Relaxed surfaces of NiCu2Sb2Zn (I212121)

Miller indices refer to the conventional cell with roughly a = 5.9 Å, b = 5.9 Å, c = 11.8 Å. A slab's termination, or an adsorbate's site, needn't be the most stable one. Unless it was free, the lattice is the bulk crystal's, which may come from another functional.

A (112) slab (12 Cu, 6 Ni, 12 Sb and 6 Zn atoms), relaxed in RPBE with the first 12 atoms held:
36
Lattice="7.3731 0 0 -0.0438 8.5671 0 0 0 23.0829" pbc="T T F"
Zn 5.464 1.143 10.646
Cu 1.759 7.512 10.626
Cu 1.734 3.309 10.692
Zn 5.424 5.395 10.672
Cu 2.955 1.133 11.506
Ni 6.633 3.275 11.508
Ni 2.999 5.417 11.554
Cu 6.677 7.559 11.555
Sb 0.541 5.356 12.348
Sb 4.214 3.307 12.382
Sb 4.163 7.54 12.423
Sb 0.485 1.207 12.456
Zn 0.575 5.47 7.16
Zn 0.517 1.072 7.308
Cu 1.742 3.278 7.921
Cu 4.222 3.262 7.927
Cu 4.216 7.529 7.857
Cu 5.497 5.391 8.033
Ni 1.718 7.536 8.056
Ni 5.509 1.115 8.19
Sb 2.993 1.086 8.781
Sb 6.702 7.56 8.843
Sb 6.717 3.238 8.876
Sb 2.946 5.433 8.898
Cu 6.619 3.307 14.178
Zn 2.94 5.435 14.228
Zn 2.962 1.193 14.29
Cu 6.621 7.563 14.255
Ni 0.528 1.17 14.98
Cu 0.489 5.429 15.013
Ni 4.103 7.607 14.96
Cu 4.173 3.319 15.076
Sb 5.49 1.091 15.713
Sb 5.38 5.548 15.807
Sb 1.674 7.648 15.836
Sb 1.644 3.254 15.917

A (112) slab with H added as an adsorbate (12 Cu, 1 H, 6 Ni, 12 Sb and 6 Zn atoms), relaxed in RPBE with the first 24 atoms held:
37
Lattice="7.3731 0 0 -0.0438 8.5671 0 0 0 23.0829" pbc="T T F"
Sb 1.644 3.254 5.916
Sb 5.38 5.548 6.026
Sb 1.674 7.648 5.997
Sb 5.49 1.091 6.12
Cu 4.173 3.319 6.757
Cu 0.489 5.429 6.82
Ni 0.528 1.17 6.853
Ni 4.103 7.607 6.872
Zn 2.962 1.193 7.543
Zn 2.94 5.435 7.605
Cu 6.621 7.563 7.578
Cu 6.619 3.307 7.655
Sb 0.485 1.207 9.376
Sb 4.163 7.54 9.41
Sb 4.214 3.307 9.451
Sb 0.541 5.356 9.485
Cu 2.955 1.133 10.327
Ni 6.633 3.275 10.325
Ni 2.999 5.417 10.279
Cu 6.678 7.559 10.277
Cu 1.734 3.309 11.141
Zn 5.464 1.143 11.187
Zn 5.424 5.395 11.161
Cu 1.759 7.512 11.206
Sb 2.892 5.435 12.87
Sb 2.947 1.07 12.987
Sb 6.655 3.232 12.954
Sb 6.637 7.551 13.009
Ni 5.447 1.099 13.636
Cu 5.417 5.402 13.777
Cu 1.692 3.266 13.852
Cu 4.159 3.255 13.874
Ni 1.673 7.525 13.956
Cu 4.12 7.543 14.251
Zn 0.479 1.072 14.543
Zn 0.534 5.436 14.666
H 2.655 7.473 15.205

A (112) slab with H added as an adsorbate (12 Cu, 1 H, 6 Ni, 12 Sb and 6 Zn atoms), relaxed in RPBE with the first 24 atoms held:
37
Lattice="7.3731 0 0 -0.0438 8.5671 0 0 0 23.0829" pbc="T T F"
Sb 1.644 3.254 5.916
Sb 5.38 5.548 6.026
Sb 1.674 7.648 5.997
Sb 5.49 1.091 6.12
Cu 4.173 3.319 6.757
Cu 0.489 5.429 6.82
Ni 0.528 1.17 6.853
Ni 4.103 7.607 6.872
Zn 2.962 1.193 7.543
Zn 2.94 5.435 7.605
Cu 6.621 7.563 7.578
Cu 6.619 3.307 7.655
Sb 0.485 1.207 9.376
Sb 4.163 7.54 9.41
Sb 4.214 3.307 9.451
Sb 0.541 5.356 9.485
Cu 2.955 1.133 10.327
Ni 6.633 3.275 10.325
Ni 2.999 5.417 10.279
Cu 6.678 7.559 10.277
Cu 1.734 3.309 11.141
Zn 5.464 1.143 11.187
Zn 5.424 5.395 11.161
Cu 1.759 7.512 11.206
Sb 2.938 5.476 12.888
Sb 6.682 7.595 12.932
Sb 2.963 1.088 13.035
Sb 6.696 3.257 12.967
Ni 5.487 1.136 13.646
Cu 5.503 5.426 13.782
Cu 1.727 3.317 13.864
Cu 4.196 3.291 13.882
Ni 1.689 7.571 13.941
Cu 4.205 7.546 13.987
Zn 0.498 1.091 14.551
Zn 0.589 5.513 14.691
H 1.351 7.011 15.403

A (112) slab with H added as an adsorbate (12 Cu, 1 H, 6 Ni, 12 Sb and 6 Zn atoms), relaxed in RPBE with the first 24 atoms held:
37
Lattice="7.3731 0 0 -0.0438 8.5671 0 0 0 23.0829" pbc="T T F"
Sb 1.644 3.254 5.916
Sb 5.38 5.548 6.026
Sb 1.674 7.648 5.997
Sb 5.49 1.091 6.12
Cu 4.173 3.319 6.757
Cu 0.489 5.429 6.82
Ni 0.528 1.17 6.853
Ni 4.103 7.607 6.872
Zn 2.962 1.193 7.543
Zn 2.94 5.435 7.605
Cu 6.621 7.563 7.578
Cu 6.619 3.307 7.655
Sb 0.485 1.207 9.376
Sb 4.163 7.54 9.41
Sb 4.214 3.307 9.451
Sb 0.541 5.356 9.485
Cu 2.955 1.133 10.327
Ni 6.633 3.275 10.325
Ni 2.999 5.417 10.279
Cu 6.678 7.559 10.277
Cu 1.734 3.309 11.141
Zn 5.464 1.143 11.187
Zn 5.424 5.395 11.161
Cu 1.759 7.512 11.206
Sb 3.012 1.093 13.039
Sb 6.721 3.265 12.956
Sb 2.887 5.451 12.977
Sb 6.707 7.542 13.009
Ni 5.518 1.12 13.638
Cu 5.468 5.396 13.75
Ni 1.72 7.571 13.737
Cu 1.747 3.273 13.83
Cu 4.221 3.268 13.881
Cu 4.215 7.536 13.974
Zn 0.529 1.085 14.484
Zn 0.66 5.637 14.903
H 0.247 5.116 16.314

A (101) slab (8 Cu, 4 Ni, 8 Sb and 4 Zn atoms), relaxed in RPBE with the first 15 atoms held:
24
Lattice="6.0845 0 0 3.0423 6.7162 0 0 0 24.3653" pbc="T T F"
Sb 3.143 2.056 6.438
Zn 5.244 3.925 6.393
Ni 7.602 3.856 7.292
Cu 6.158 6.038 7.647
Sb 2.903 5.934 7.674
Cu 1.455 1.193 8.393
Ni 4.569 1.317 8.515
Zn 3.042 3.348 9.219
Sb 6.085 3.342 9.207
Cu 4.563 5.414 9.894
Sb 3.137 0.677 10.586
Cu 6.028 0.677 10.586
Cu 1.521 2.657 11.279
Sb 3.042 4.728 11.966
Zn 6.085 4.722 11.953
Ni 7.589 6.671 12.598
Sb 5.981 1.95 13.273
Cu 3.15 2.092 13.251
Ni 4.617 4.059 13.925
Sb 6.116 6.073 14.613
Zn 2.963 5.868 14.671
Cu 1.598 1.359 15.174
Cu 6.754 3.658 15.312
Sb 3.182 3.336 15.956

A (101) slab with H added as an adsorbate (8 Cu, 1 H, 4 Ni, 8 Sb and 4 Zn atoms), relaxed in RPBE with the first 15 atoms held:
25
Lattice="6.0845 0 0 3.0423 6.7162 0 0 0 24.3653" pbc="T T F"
Sb 3.189 3.348 5.901
Cu 6.758 3.668 6.542
Cu 1.607 1.368 6.677
Zn 2.971 5.877 7.19
Sb 6.118 6.08 7.248
Ni 4.622 4.067 7.938
Sb 5.994 1.965 8.582
Cu 3.15 2.103 8.609
Ni 7.606 6.694 9.24
Sb 3.042 4.728 9.9
Zn 6.085 4.722 9.912
Cu 1.521 2.657 10.586
Sb 3.137 0.677 11.279
Cu 6.028 0.677 11.279
Cu 4.563 5.414 11.972
Sb 6.041 3.334 12.578
Zn 3.147 3.28 12.827
Ni 4.689 1.242 13.361
Cu 1.323 1.024 13.476
Cu 6.246 5.919 13.901
Sb 2.833 5.756 14.302
Ni 7.55 3.592 14.635
Zn 5.453 2.599 15.368
Sb 3.001 1.594 15.469
H 6.648 3.625 16.004

A (101) slab with H added as an adsorbate (8 Cu, 1 H, 4 Ni, 8 Sb and 4 Zn atoms), relaxed in RPBE with the first 15 atoms held:
25
Lattice="6.0845 0 0 3.0423 6.7162 0 0 0 24.3653" pbc="T T F"
Sb 3.189 3.348 5.901
Cu 6.758 3.668 6.542
Cu 1.607 1.368 6.677
Zn 2.971 5.877 7.19
Sb 6.118 6.08 7.248
Ni 4.622 4.067 7.938
Sb 5.994 1.965 8.582
Cu 3.15 2.103 8.609
Ni 7.606 6.694 9.24
Sb 3.042 4.728 9.9
Zn 6.085 4.722 9.912
Cu 1.521 2.657 10.586
Sb 3.137 0.677 11.279
Cu 6.028 0.677 11.279
Cu 4.563 5.414 11.972
Sb 5.957 3.265 12.498
Zn 3.069 3.354 12.819
Cu 1.384 1.14 13.435
Ni 4.519 1.258 13.404
Sb 2.841 5.853 14.185
Cu 6.065 5.999 14.345
Ni 7.417 3.765 14.571
Zn 5.357 2.78 15.323
H 6.221 4.512 15.393
Sb 2.861 1.819 15.554

A (101) slab with H added as an adsorbate (8 Cu, 1 H, 4 Ni, 8 Sb and 4 Zn atoms), relaxed in RPBE with the first 15 atoms held:
25
Lattice="6.0845 0 0 3.0423 6.7162 0 0 0 24.3653" pbc="T T F"
Sb 3.143 2.056 6.438
Zn 5.244 3.925 6.393
Ni 7.602 3.856 7.292
Cu 6.158 6.038 7.647
Sb 2.903 5.934 7.674
Cu 1.455 1.193 8.393
Ni 4.569 1.317 8.515
Zn 3.042 3.348 9.219
Sb 6.085 3.342 9.207
Cu 4.563 5.414 9.894
Sb 3.137 0.677 10.586
Cu 6.028 0.677 10.586
Cu 1.521 2.657 11.279
Sb 3.042 4.728 11.966
Zn 6.085 4.722 11.953
Ni 7.616 6.663 12.585
Sb 5.929 1.998 13.194
Cu 3.015 1.98 13.371
Ni 4.554 4.047 13.93
Sb 6.056 6.076 14.514
Zn 2.801 5.702 14.98
Cu 6.818 3.676 15.195
Cu 1.309 1.197 15.323
Sb 3.151 3.069 15.893
H 0.171 0.265 16.065

A (101) slab (8 Cu, 4 Ni, 8 Sb and 4 Zn atoms), relaxed in RPBE with the first 15 atoms held:
24
Lattice="6.0845 0 0 3.0423 6.7162 0 0 0 24.3653" pbc="T T F"
Sb 3.189 3.348 5.901
Cu 6.758 3.668 6.542
Cu 1.607 1.368 6.677
Zn 2.971 5.877 7.19
Sb 6.118 6.08 7.248
Ni 4.622 4.067 7.938
Sb 5.994 1.965 8.582
Cu 3.15 2.103 8.609
Ni 7.606 6.694 9.24
Sb 3.042 4.728 9.9
Zn 6.085 4.722 9.912
Cu 1.521 2.657 10.586
Sb 3.137 0.677 11.279
Cu 6.028 0.677 11.279
Cu 4.563 5.414 11.972
Sb 5.962 3.228 12.56
Zn 3.092 3.375 12.707
Ni 4.503 1.244 13.383
Cu 1.414 1.152 13.473
Sb 2.849 5.877 14.236
Cu 6.097 5.995 14.246
Ni 7.498 3.796 14.475
Sb 3.052 2.042 15.435
Zn 5.177 3.861 15.423
